Relaxed structures from a DFT study of an O vacancy holding one H in amorphous InGaZnO4 of low density (5.53 g/cm³)

They can include metastable forms and reference structures, such as a clean host or a free molecule. Learned potentials proposed many of the starting structures, and made any amorphous part.

A periodic cell (24 Ga, 1 H, 24 In, 95 O and 24 Zn atoms, charge +1), relaxed in r2SCAN:
168
Lattice="12.9385 0 0 0 12.9385 0 0 0 12.9385" pbc="T T T"
O 4.838 5.028 0.035
O 10.422 4.301 0.125
O 9.191 11.053 0.082
O 1.043 8.062 0.303
O 9.546 7.39 0.423
O 3.949 9.892 0.507
Ga 7.365 11.201 0.477
Ga 3.112 0.505 0.587
O 1.265 0.037 0.83
O 2.221 5.204 0.839
O 5.667 2.122 0.86
O 7.487 5.085 0.861
Zn 0.716 1.854 0.965
Ga 9.404 0.638 1.188
O 2.777 2.319 1.205
O 11.18 0.047 1.433
O 12.802 3.452 1.364
O 5.55 7.568 1.419
In 12.794 11.491 1.437
Zn 6.279 3.776 1.656
In 4.077 6.108 1.68
O 1.59 10.193 1.708
O 4.274 12.599 1.668
O 7.802 12.776 1.771
O 6.781 10.345 2.011
In 10.839 3.615 2.057
Ga 0.89 4.794 2.114
In 8.68 6.381 2.079
H 11.588 9.771 2.293
In 1.076 8.113 2.385
In 3.612 10.756 2.419
In 5.884 0.809 2.53
O 9.72 1.912 2.605
O 12.921 6.313 2.56
Ga 6.262 8.741 2.716
O 4.639 4.376 2.822
Ga 3.271 3.064 2.892
O 2.892 7.239 2.931
O 9.202 4.558 2.997
O 6.891 2.666 3.304
O 10.255 7.183 3.314
Zn 11.048 0.232 3.387
O 7.421 7.483 3.405
Zn 7.758 11.555 3.398
O 1.748 3.89 3.506
O 4.275 1.781 3.723
O 12.567 11.705 3.676
Ga 8.635 3 3.793
O 11.799 4.221 3.834
O 4.8 9.383 3.758
Ga 11.574 6.081 3.886
Ga 11.955 9.941 3.889
O 0.433 8.809 4.202
O 3.42 11.692 4.284
O 6.23 12.549 4.259
Zn 9.179 8.376 4.412
O 9.597 12.425 4.446
Zn 3.886 7.695 4.455
O 8.095 10.037 4.547
O 1.543 1.157 4.62
Ga 3.269 0.53 4.682
In 0.245 2.887 4.729
In 5.62 3.582 4.757
O 11.79 1.288 4.912
Zn 5.003 10.837 5.135
Zn 7.037 6.662 5.262
O 10.757 9.718 5.255
O 7.206 4.752 5.399
O 9.083 2.57 5.507
In 0.234 12.651 5.54
O 12.086 6.48 5.606
Ga 9.252 10.992 5.595
O 3.805 3.801 5.698
O 5.185 6.996 5.683
Zn 0.674 7.681 5.76
O 8.635 7.387 6.006
O 2.544 7.024 6.125
In 6.339 0.327 6.233
In 10.075 0.85 6.157
Zn 2.64 5.132 6.272
O 3.973 0.786 6.397
O 6.199 2.388 6.53
O 12.936 3.876 6.564
O 1.622 11.492 6.62
O 8.331 12.661 6.733
O 11.479 11.954 6.804
O 5.616 11.375 6.874
In 8.159 3.756 6.966
Ga 11.78 5.314 6.971
Ga 4.178 7.425 7.138
O 0.295 8.816 7.273
O 4.053 9.255 7.255
In 11.445 9.879 7.37
O 9.176 10.188 7.356
O 0.641 0.925 7.472
In 4.213 2.744 7.462
Ga 8.82 8.309 7.5
O 10.172 4.718 7.648
In 2.558 0.037 7.771
In 2.064 9.866 7.756
Zn 12.531 2.537 7.866
O 10.904 1.454 8.051
O 2.592 4.314 8.051
O 10.536 8.098 8.229
Zn 8.264 11.598 8.319
O 12.787 5.966 8.402
Ga 4.975 10.496 8.442
O 8.139 2.384 8.647
O 7.425 8.067 8.649
In 12.239 12.709 8.724
O 4.529 6.663 8.818
O 7.751 4.971 8.864
O 3.342 11.361 8.943
O 3.295 1.544 8.995
Ga 1.125 4.844 9.038
Zn 0.301 7.728 8.992
O 5.239 3.711 9.074
O 2.107 8.399 9.21
O 12.338 10.674 9.226
Zn 6.515 6.432 9.263
Ga 9.588 4.991 9.391
O 6.586 11.144 9.361
O 0.23 3.322 9.633
Ga 6.894 3.253 9.691
Zn 3.762 4.76 9.73
In 9.669 1.507 9.774
Ga 3.655 7.92 10.012
O 4.997 9.235 10.01
O 8.657 12.547 10.017
Ga 10.497 8.079 10.069
O 0.99 12.923 10.124
O 2.145 5.751 10.298
In 7.227 9.231 10.31
In 1.684 1.944 10.443
O 6.307 1.421 10.504
O 10.121 3.493 10.467
O 9.96 6.374 10.53
Ga 6.877 12.576 10.526
O 11.1 0.158 10.566
Zn 4.444 1.731 10.641
O 12.261 8.328 10.632
O 9.406 9.427 10.729
Zn 2.604 11.843 10.724
Ga 12.833 10.075 10.926
O 3.222 3.239 11.083
O 6.344 6.935 11.227
O 7.192 3.915 11.402
O 1.681 10.302 11.405
Zn 10.032 11.603 11.375
In 11.961 3.664 11.592
O 3.287 0.463 11.697
Zn 12.665 0.055 11.76
O 3.354 7.744 11.843
O 12.517 5.604 11.922
O 0.16 1.971 11.997
In 1.473 6.399 12.123
Zn 8.848 3.548 12.325
Ga 6.5 5.435 12.268
O 7.056 9.526 12.344
O 12.113 11.146 12.289
O 6.498 12.361 12.275
Zn 10.756 6.255 12.434
In 5.249 8.5 12.52
Zn 6.871 1.393 12.564
O 8.846 1.571 12.602
Zn 9.156 9.115 12.759
Zn 3.454 3.699 12.892
Ga 2.281 9.394 12.872

A periodic cell (24 Ga, 1 H, 24 In, 95 O and 24 Zn atoms, charge +1), relaxed in HSE06:
168
Lattice="12.9385 0 0 0 12.9385 0 0 0 12.9385" pbc="T T T"
O 10.428 4.28 0.12
O 4.83 5.013 0.053
O 9.18 11.03 0.068
O 1.078 8.041 0.307
O 9.539 7.373 0.431
O 3.95 9.867 0.521
Ga 7.366 11.185 0.47
Ga 3.104 0.496 0.584
O 1.256 0.036 0.826
O 2.215 5.196 0.843
Zn 0.73 1.866 0.947
O 5.688 2.103 0.889
O 7.467 5.09 0.881
Ga 9.396 0.634 1.221
O 2.781 2.31 1.205
O 12.794 3.441 1.387
O 5.53 7.551 1.429
In 12.797 11.491 1.435
O 11.16 0.016 1.458
Zn 6.279 3.764 1.678
In 4.077 6.081 1.696
O 1.588 10.186 1.7
O 4.265 12.59 1.663
O 7.796 12.762 1.78
O 6.794 10.316 1.996
In 10.833 3.611 2.054
Ga 0.885 4.782 2.121
In 8.677 6.371 2.081
H 11.629 9.778 2.291
In 1.099 8.1 2.379
In 3.597 10.756 2.411
In 5.868 0.8 2.543
O 9.726 1.914 2.617
O 0.002 6.31 2.57
Ga 6.253 8.728 2.709
O 4.635 4.362 2.836
Ga 3.27 3.054 2.893
O 2.902 7.221 2.929
O 9.196 4.545 2.983
O 6.889 2.658 3.335
O 10.256 7.156 3.309
Zn 11.063 0.216 3.405
O 7.42 7.476 3.393
Zn 7.736 11.533 3.393
O 1.743 3.868 3.504
O 4.259 1.766 3.724
O 4.795 9.392 3.741
O 12.59 11.711 3.688
Ga 8.638 2.997 3.797
O 11.802 4.221 3.819
Ga 11.588 6.077 3.882
Ga 12.009 9.945 3.896
O 0.471 8.8 4.191
O 3.407 11.7 4.266
O 6.226 12.545 4.257
Zn 9.187 8.353 4.4
Zn 3.88 7.712 4.456
O 8.152 10.035 4.519
O 9.614 12.435 4.483
O 1.527 1.162 4.647
Ga 3.249 0.53 4.688
In 0.229 2.886 4.726
In 5.627 3.572 4.775
O 11.787 1.29 4.928
Zn 4.976 10.848 5.13
Zn 7.035 6.664 5.265
O 10.808 9.713 5.254
O 7.187 4.753 5.434
O 9.089 2.593 5.514
O 12.095 6.467 5.602
Ga 9.321 10.963 5.562
In 0.225 12.659 5.558
O 3.83 3.806 5.718
O 5.187 7.027 5.684
Zn 0.674 7.681 5.764
O 8.621 7.414 6.011
O 2.553 7.024 6.127
In 6.342 0.327 6.221
In 10.06 0.863 6.157
Zn 2.658 5.133 6.285
O 3.954 0.787 6.398
O 6.186 2.371 6.531
O 12.915 3.866 6.554
O 1.617 11.501 6.623
O 11.488 11.948 6.814
O 8.311 12.736 6.759
O 5.609 11.389 6.864
In 8.164 3.764 6.973
Ga 11.782 5.312 6.972
Ga 4.179 7.446 7.135
O 4.041 9.274 7.231
O 0.302 8.831 7.271
O 9.182 10.215 7.327
In 11.46 9.889 7.38
O 0.636 0.913 7.492
In 4.22 2.734 7.464
Ga 8.817 8.341 7.495
O 10.171 4.73 7.653
In 2.068 9.875 7.743
In 2.552 0.042 7.765
Zn 12.537 2.532 7.864
O 10.905 1.447 8.039
O 2.584 4.317 8.057
O 10.529 8.136 8.225
Zn 8.259 11.622 8.293
O 12.801 5.973 8.388
Ga 4.968 10.514 8.424
O 8.143 2.418 8.658
O 7.446 8.088 8.665
In 12.236 12.709 8.729
O 4.529 6.681 8.809
O 7.747 4.981 8.868
O 3.334 11.372 8.929
O 3.281 1.547 8.986
Ga 1.123 4.85 9.044
Zn 0.312 7.739 8.991
O 5.231 3.692 9.081
O 2.12 8.415 9.193
O 12.33 10.688 9.235
Zn 6.525 6.46 9.278
O 6.588 11.17 9.349
Ga 9.579 4.986 9.393
O 0.233 3.326 9.629
In 9.674 1.511 9.739
Ga 6.89 3.266 9.701
Zn 3.754 4.76 9.719
Ga 3.667 7.945 9.996
O 5.008 9.251 9.955
O 8.661 12.566 10.005
O 0.983 0.001 10.13
Ga 10.489 8.082 10.06
O 2.136 5.751 10.309
In 7.211 9.272 10.297
In 1.676 1.951 10.432
O 6.304 1.427 10.517
O 10.127 3.483 10.46
O 9.982 6.369 10.515
Ga 6.888 12.593 10.516
O 11.095 0.176 10.557
Zn 4.432 1.723 10.627
O 12.251 8.345 10.62
O 9.383 9.407 10.722
Zn 2.592 11.845 10.715
Ga 12.827 10.085 10.93
O 3.206 3.23 11.08
O 6.316 6.915 11.245
O 7.204 3.928 11.404
O 1.673 10.303 11.411
Zn 10.024 11.631 11.386
In 11.957 3.667 11.58
O 3.291 0.454 11.7
Zn 12.661 0.068 11.753
O 3.368 7.767 11.819
O 12.523 5.59 11.931
O 0.16 1.992 11.987
In 1.472 6.383 12.13
Zn 8.857 3.516 12.317
Ga 6.49 5.422 12.286
O 7.03 9.513 12.325
O 12.116 11.158 12.291
O 6.516 12.343 12.26
Zn 10.744 6.236 12.428
In 5.25 8.473 12.538
Zn 6.87 1.361 12.582
O 8.839 1.562 12.641
Zn 9.138 9.09 12.737
Zn 3.435 3.699 12.885
Ga 2.292 9.386 12.86

A periodic cell (24 Ga, 24 In, 96 O and 24 Zn atoms), relaxed in r2SCAN:
168
Lattice="12.9385 0 0 0 12.9385 0 0 0 12.9385" pbc="T T T"
O 10.449 4.357 0.114
O 4.878 4.979 0.089
O 1.053 8.082 0.231
O 9.326 10.955 0.179
Ga 7.468 11.056 0.435
O 9.751 7.507 0.517
O 3.998 9.889 0.483
Ga 3.098 0.49 0.608
O 1.257 0.018 0.817
O 5.717 2.14 0.826
O 7.534 5.127 0.833
O 2.22 5.181 0.801
Zn 10.191 9.339 0.823
Zn 0.676 1.819 0.959
Ga 9.446 0.625 1.182
O 2.774 2.308 1.21
O 12.819 3.45 1.34
O 11.239 0.087 1.411
O 5.522 7.547 1.431
In 12.802 11.435 1.413
Zn 6.27 3.827 1.631
In 4.033 6.109 1.676
O 1.672 10.201 1.694
O 4.28 12.611 1.683
O 7.864 12.745 1.75
In 10.857 3.62 2.033
O 11.709 9.676 2.033
O 6.76 10.311 1.995
Ga 0.897 4.805 2.097
In 8.729 6.41 2.052
In 0.895 8.18 2.303
In 3.69 10.733 2.417
In 5.93 0.838 2.48
O 12.862 6.294 2.5
O 9.743 1.922 2.597
Ga 6.243 8.716 2.732
O 4.623 4.386 2.83
Ga 3.271 3.059 2.895
O 2.759 7.23 2.855
O 9.235 4.579 2.988
O 6.916 2.729 3.264
Zn 11.084 0.212 3.374
O 10.252 7.19 3.354
O 7.429 7.468 3.393
Zn 7.693 11.538 3.372
O 1.748 3.899 3.498
O 4.294 1.779 3.709
O 12.567 11.685 3.688
Ga 8.662 3.012 3.774
O 11.81 4.197 3.826
O 4.751 9.317 3.765
Ga 11.563 6.055 3.876
Ga 11.943 9.932 3.89
O 0.422 8.801 4.2
O 6.312 12.672 4.193
O 3.438 11.656 4.292
Zn 3.787 7.601 4.372
Zn 9.16 8.371 4.434
O 8.102 10.044 4.51
O 9.647 12.44 4.467
O 1.577 1.141 4.605
Ga 3.308 0.504 4.658
In 0.26 2.869 4.717
In 5.637 3.541 4.752
O 11.816 1.274 4.917
O 10.73 9.707 5.235
Zn 6.996 6.66 5.252
O 7.17 4.757 5.445
Zn 4.623 10.54 5.397
O 9.105 2.594 5.497
In 0.257 12.63 5.527
O 12.086 6.446 5.593
O 5.139 7.04 5.626
Ga 9.228 11.006 5.58
O 3.825 3.763 5.702
Zn 0.684 7.651 5.716
O 8.583 7.394 6.017
In 10.073 0.852 6.146
O 2.514 6.95 6.078
In 6.317 0.249 6.188
Zn 2.633 5.07 6.268
O 3.998 0.759 6.382
O 6.223 2.336 6.521
O 0.007 3.855 6.556
O 1.673 11.488 6.583
O 8.325 12.631 6.723
O 11.51 11.925 6.823
O 5.578 11.318 6.873
In 8.162 3.748 6.976
Ga 11.782 5.29 6.963
Ga 4.109 7.461 7.076
O 3.927 9.308 7.131
O 0.278 8.755 7.231
In 11.45 9.848 7.326
O 9.183 10.181 7.331
O 0.664 0.914 7.465
In 4.26 2.712 7.461
Ga 8.826 8.309 7.508
O 10.17 4.729 7.657
In 2.579 0.038 7.759
Zn 12.544 2.518 7.863
In 1.919 9.924 7.872
O 10.913 1.444 8.039
O 2.598 4.267 8.047
O 10.554 8.08 8.211
Zn 8.299 11.586 8.337
O 12.786 5.928 8.401
Ga 4.951 10.484 8.456
O 8.165 2.388 8.66
O 4.514 6.675 8.735
O 7.463 8.065 8.688
In 12.277 12.681 8.71
O 7.755 4.981 8.875
O 3.326 1.528 8.999
Ga 1.138 4.822 9.029
Zn 0.251 7.7 8.967
O 3.323 11.362 8.954
O 5.264 3.709 9.068
O 12.684 10.632 9.101
Zn 6.498 6.453 9.237
O 2.083 8.353 9.197
Ga 9.59 5.03 9.403
O 6.577 11.165 9.353
O 0.243 3.304 9.631
Ga 6.917 3.25 9.702
Zn 3.778 4.744 9.7
In 9.698 1.49 9.784
O 4.994 9.204 9.895
Ga 3.657 7.9 9.977
O 8.659 12.563 10.011
Ga 10.451 8.157 10.068
O 1.003 12.937 10.14
O 2.175 5.726 10.274
In 7.31 9.276 10.323
O 9.447 9.654 10.441
O 11.103 0.057 10.502
O 6.319 1.421 10.522
In 1.695 1.94 10.455
O 10.137 3.51 10.46
O 9.94 6.435 10.543
Ga 6.886 12.574 10.525
O 12.232 8.359 10.601
Zn 4.461 1.724 10.66
Zn 2.619 11.864 10.741
Ga 12.918 10.064 10.881
O 3.236 3.231 11.083
O 6.301 6.903 11.204
Zn 10.023 11.411 11.316
O 7.214 3.912 11.407
O 1.747 10.293 11.4
In 11.974 3.683 11.589
Zn 12.623 0.04 11.746
O 3.306 0.465 11.718
O 3.392 7.703 11.808
O 12.551 5.624 11.863
O 0.127 1.956 11.986
In 1.515 6.406 12.093
O 12.124 11.101 12.212
Zn 8.879 3.575 12.325
Ga 6.505 5.429 12.255
O 6.961 9.567 12.279
O 6.654 12.346 12.296
Zn 10.821 6.322 12.428
In 5.261 8.467 12.513
Zn 6.95 1.368 12.577
O 8.918 1.599 12.601
Zn 3.469 3.674 12.897
Ga 2.312 9.422 12.904

A periodic cell (24 Ga, 1 H, 24 In, 95 O and 24 Zn atoms, net moment 1 μB), relaxed in r2SCAN:
168
Lattice="12.9385 0 0 0 12.9385 0 0 0 12.9385" pbc="T T T"
O 10.45 4.298 0.048
O 4.878 4.993 0.023
Ga 2.155 9.676 0.184
O 3.935 10.044 0.257
O 1.156 8.137 0.389
Ga 7.252 11.212 0.383
Ga 3.023 0.488 0.527
O 1.216 0.025 0.587
O 9.921 7.316 0.639
O 5.619 2.198 0.78
O 7.477 5.122 0.783
O 2.227 5.183 0.77
Zn 0.692 1.811 0.928
In 10.798 10.751 0.878
Ga 9.249 0.58 1.138
O 2.749 2.323 1.195
O 12.797 3.399 1.42
O 5.457 7.685 1.455
O 10.939 12.739 1.526
Zn 6.25 3.825 1.594
In 4.107 6.096 1.628
O 4.235 12.69 1.646
Zn 11.074 8.2 1.826
O 7.641 12.767 1.791
O 6.42 10.41 1.942
In 10.805 3.563 1.978
Ga 0.929 4.77 2.045
In 8.647 6.306 2.028
O 2.009 10.139 2.068
In 4.193 10.735 2.254
H 12.32 9.012 2.403
In 5.838 0.91 2.466
O 9.631 1.913 2.481
O 12.904 6.267 2.542
In 1.152 8.055 2.499
O 4.622 4.355 2.797
Ga 6.331 8.733 2.799
Ga 3.236 3.068 2.879
O 9.2 4.546 2.957
O 2.836 6.942 2.956
O 6.848 2.719 3.257
O 10.328 7.099 3.292
O 7.448 7.404 3.365
Zn 7.577 11.596 3.415
Zn 11.284 12.783 3.416
O 1.705 3.88 3.493
O 4.205 1.753 3.696
Ga 8.618 2.959 3.704
O 11.696 4.121 3.843
O 4.808 9.349 3.826
Ga 1.503 10.724 3.82
Ga 11.622 5.942 3.903
O 12.892 11.625 3.945
O 8.159 9.944 4.166
O 3.181 11.593 4.186
O 6.079 12.597 4.176
Zn 3.644 7.745 4.449
O 1.538 8.94 4.42
Zn 9.312 8.246 4.494
O 9.643 12.343 4.47
Ga 3.211 0.505 4.643
O 1.511 1.158 4.716
In 0.188 2.82 4.659
In 5.576 3.604 4.735
O 11.73 1.206 4.861
Zn 6.916 6.707 5.264
O 10.739 9.475 5.259
Ga 9.39 10.74 5.32
O 9.069 2.614 5.429
O 7.12 4.809 5.395
Zn 4.558 10.485 5.44
O 3.733 3.756 5.646
O 12.178 6.481 5.555
O 5.09 7.134 5.628
Zn 0.74 7.737 5.739
In 0.148 12.703 5.74
O 8.52 7.387 6.022
In 9.952 0.823 6.096
In 6.181 0.305 6.156
Zn 2.48 4.999 6.235
O 2.475 6.878 6.202
O 3.946 0.729 6.34
O 6.121 2.408 6.479
O 0.014 3.865 6.499
O 1.686 11.459 6.562
O 8.13 0.015 6.783
In 8.145 3.798 6.891
Ga 11.802 5.31 6.933
O 5.462 11.332 6.879
O 11.427 11.918 6.927
Ga 4.063 7.427 7.101
O 8.97 10.262 7.134
O 3.851 9.285 7.198
In 11.437 9.82 7.212
O 0.259 8.718 7.286
In 4.19 2.759 7.433
Ga 8.725 8.415 7.46
O 0.646 0.891 7.56
O 10.155 4.798 7.578
In 2.583 0.01 7.771
Zn 12.517 2.532 7.821
O 10.89 1.481 7.937
O 2.558 4.25 8.046
In 1.843 9.941 7.954
Zn 8.124 11.647 8.147
O 10.44 8.195 8.197
O 12.746 5.917 8.406
Ga 4.892 10.47 8.484
O 8.154 2.507 8.588
O 7.366 8.171 8.646
O 7.724 5.07 8.806
O 4.484 6.684 8.765
In 12.223 12.692 8.807
O 3.293 1.543 8.956
O 5.216 3.761 9.032
Ga 1.112 4.815 9.035
Zn 0.24 7.666 9.014
O 3.273 11.354 9.003
O 12.725 10.634 9.076
Zn 6.481 6.526 9.218
Ga 9.554 5.084 9.327
O 6.517 11.191 9.332
O 2.001 8.444 9.378
O 0.214 3.288 9.589
Ga 6.883 3.327 9.622
In 9.677 1.565 9.657
Zn 3.734 4.774 9.702
O 8.607 12.638 9.854
Ga 3.616 7.884 10.003
Ga 10.377 8.223 10.048
O 4.942 9.217 9.956
O 2.12 5.762 10.25
O 0.973 12.912 10.2
In 7.257 9.327 10.335
O 6.304 1.497 10.416
O 10.118 3.576 10.381
O 9.367 9.709 10.437
Ga 6.854 12.645 10.447
O 11.097 0.24 10.531
In 1.662 1.921 10.459
O 9.905 6.477 10.501
Zn 4.44 1.76 10.59
O 12.16 8.341 10.602
Ga 12.84 10.043 10.84
Zn 2.592 11.846 10.791
Zn 9.893 11.579 11.05
O 3.199 3.247 11.052
O 6.374 6.984 11.199
O 7.206 3.959 11.335
In 11.97 3.682 11.504
O 1.558 10.41 11.573
O 3.346 0.483 11.65
O 3.472 7.52 11.803
O 12.603 5.615 11.872
Zn 12.75 12.891 11.924
O 0.109 2 11.973
O 11.803 11.075 11.992
In 1.55 6.481 12.11
Zn 8.872 3.548 12.235
Ga 6.493 5.459 12.182
O 6.439 12.444 12.197
Zn 10.82 6.242 12.301
O 6.934 9.64 12.312
Zn 6.815 1.464 12.478
In 5.204 8.523 12.477
O 8.771 1.623 12.589
Zn 3.486 3.652 12.871
O 9.074 11.548 12.903

A periodic cell (24 Ga, 1 H, 24 In, 95 O and 24 Zn atoms, net moment 1 μB), relaxed in HSE06:
168
Lattice="12.9385 0 0 0 12.9385 0 0 0 12.9385" pbc="T T T"
O 10.453 4.274 0.038
O 4.865 4.973 0.041
Ga 2.172 9.655 0.175
O 3.949 10 0.267
O 1.183 8.117 0.385
Ga 7.255 11.182 0.365
Ga 3.029 0.489 0.529
O 1.221 0.045 0.581
O 9.915 7.284 0.652
O 5.641 2.171 0.814
O 7.447 5.131 0.821
O 2.215 5.185 0.779
Zn 0.711 1.84 0.906
In 10.795 10.764 0.866
Ga 9.235 0.593 1.187
O 2.758 2.323 1.197
O 12.788 3.408 1.423
O 5.444 7.654 1.451
Zn 6.243 3.808 1.615
In 4.106 6.069 1.644
O 4.234 12.674 1.645
O 10.904 12.726 1.554
Zn 11.087 8.163 1.827
O 7.635 12.755 1.795
O 6.424 10.386 1.926
In 10.802 3.571 1.973
In 8.643 6.305 2.036
Ga 0.919 4.766 2.058
O 2.013 10.139 2.054
In 4.187 10.726 2.239
H 12.337 9.043 2.321
In 5.83 0.897 2.483
O 9.632 1.936 2.495
In 1.165 8.049 2.486
O 12.916 6.274 2.56
O 4.619 4.344 2.817
Ga 6.308 8.71 2.778
Ga 3.237 3.06 2.886
O 2.847 6.946 2.948
O 9.207 4.553 2.954
O 6.85 2.712 3.286
O 10.331 7.094 3.306
O 7.441 7.405 3.355
Zn 7.538 11.559 3.397
Zn 11.296 12.758 3.437
O 1.699 3.86 3.489
O 4.188 1.733 3.695
Ga 8.62 2.978 3.713
O 11.711 4.127 3.824
O 4.803 9.357 3.805
Ga 1.5 10.717 3.801
Ga 11.628 5.943 3.91
O 12.909 11.637 3.958
O 8.188 9.95 4.156
O 3.166 11.593 4.184
O 6.077 12.593 4.178
Zn 3.654 7.74 4.446
O 1.506 8.938 4.391
Zn 9.315 8.248 4.501
O 9.667 12.351 4.505
Ga 3.192 0.502 4.653
O 1.501 1.166 4.744
In 0.176 2.82 4.667
In 5.591 3.589 4.754
O 11.738 1.206 4.876
Zn 6.924 6.705 5.265
O 10.739 9.482 5.266
Ga 9.393 10.744 5.32
O 9.073 2.642 5.437
O 7.108 4.804 5.43
Zn 4.534 10.499 5.435
O 12.186 6.468 5.561
O 5.104 7.165 5.634
O 3.761 3.753 5.658
Zn 0.748 7.737 5.74
In 0.148 12.703 5.753
O 8.513 7.408 6.032
In 6.178 0.303 6.147
In 9.941 0.847 6.08
Zn 2.543 5.024 6.239
O 2.502 6.897 6.186
O 3.937 0.723 6.342
O 6.108 2.388 6.482
O 12.91 3.846 6.499
O 1.685 11.47 6.577
O 8.122 0.052 6.781
In 8.158 3.812 6.906
Ga 11.8 5.307 6.939
O 5.464 11.342 6.869
O 11.459 11.894 6.949
Ga 4.077 7.46 7.1
O 8.944 10.278 7.119
O 3.842 9.31 7.185
In 11.455 9.815 7.193
O 0.27 8.73 7.279
In 4.198 2.75 7.436
Ga 8.723 8.441 7.46
O 0.641 0.876 7.58
O 10.149 4.815 7.588
In 2.581 0.016 7.768
Zn 12.513 2.516 7.823
O 10.881 1.467 7.91
O 2.556 4.26 8.037
In 1.838 9.957 7.963
Zn 8.12 11.674 8.13
O 10.438 8.237 8.194
O 12.759 5.925 8.394
Ga 4.885 10.492 8.469
O 8.154 2.529 8.597
O 7.397 8.174 8.676
O 7.72 5.071 8.818
O 4.486 6.701 8.754
In 12.236 12.672 8.811
O 3.28 1.55 8.945
O 5.21 3.742 9.042
Ga 1.112 4.818 9.026
Zn 0.239 7.68 9.012
O 3.272 11.369 8.997
O 12.77 10.636 9.088
Zn 6.491 6.544 9.243
Ga 9.544 5.082 9.335
O 6.513 11.216 9.322
O 2.013 8.447 9.357
In 9.686 1.56 9.614
O 0.216 3.295 9.58
Ga 6.88 3.332 9.635
Zn 3.727 4.775 9.689
O 8.602 12.658 9.846
O 4.953 9.227 9.916
Ga 3.626 7.903 9.988
Ga 10.368 8.239 10.04
O 0.976 12.929 10.211
O 2.11 5.75 10.254
In 7.247 9.373 10.318
O 6.298 1.502 10.436
In 1.652 1.931 10.445
O 10.127 3.563 10.37
O 9.355 9.719 10.428
Ga 6.857 12.66 10.44
O 11.094 0.238 10.498
O 9.916 6.485 10.483
Zn 4.427 1.758 10.579
O 12.149 8.362 10.594
Ga 12.845 10.051 10.849
Zn 2.589 11.852 10.79
O 3.178 3.239 11.048
Zn 9.883 11.59 11.048
O 6.346 6.949 11.221
O 7.22 3.963 11.343
In 11.972 3.691 11.492
O 1.561 10.411 11.585
O 3.362 0.474 11.659
O 3.469 7.528 11.777
O 12.604 5.612 11.876
Zn 12.765 12.899 11.923
O 0.107 2.021 11.959
O 11.808 11.088 11.994
In 1.555 6.468 12.107
Zn 8.889 3.502 12.214
Ga 6.485 5.435 12.209
O 6.453 12.418 12.183
Zn 10.803 6.225 12.29
O 6.912 9.617 12.291
Zn 6.813 1.425 12.5
In 5.21 8.48 12.478
O 8.763 1.603 12.627
Zn 3.447 3.666 12.861
O 9.068 11.501 12.897
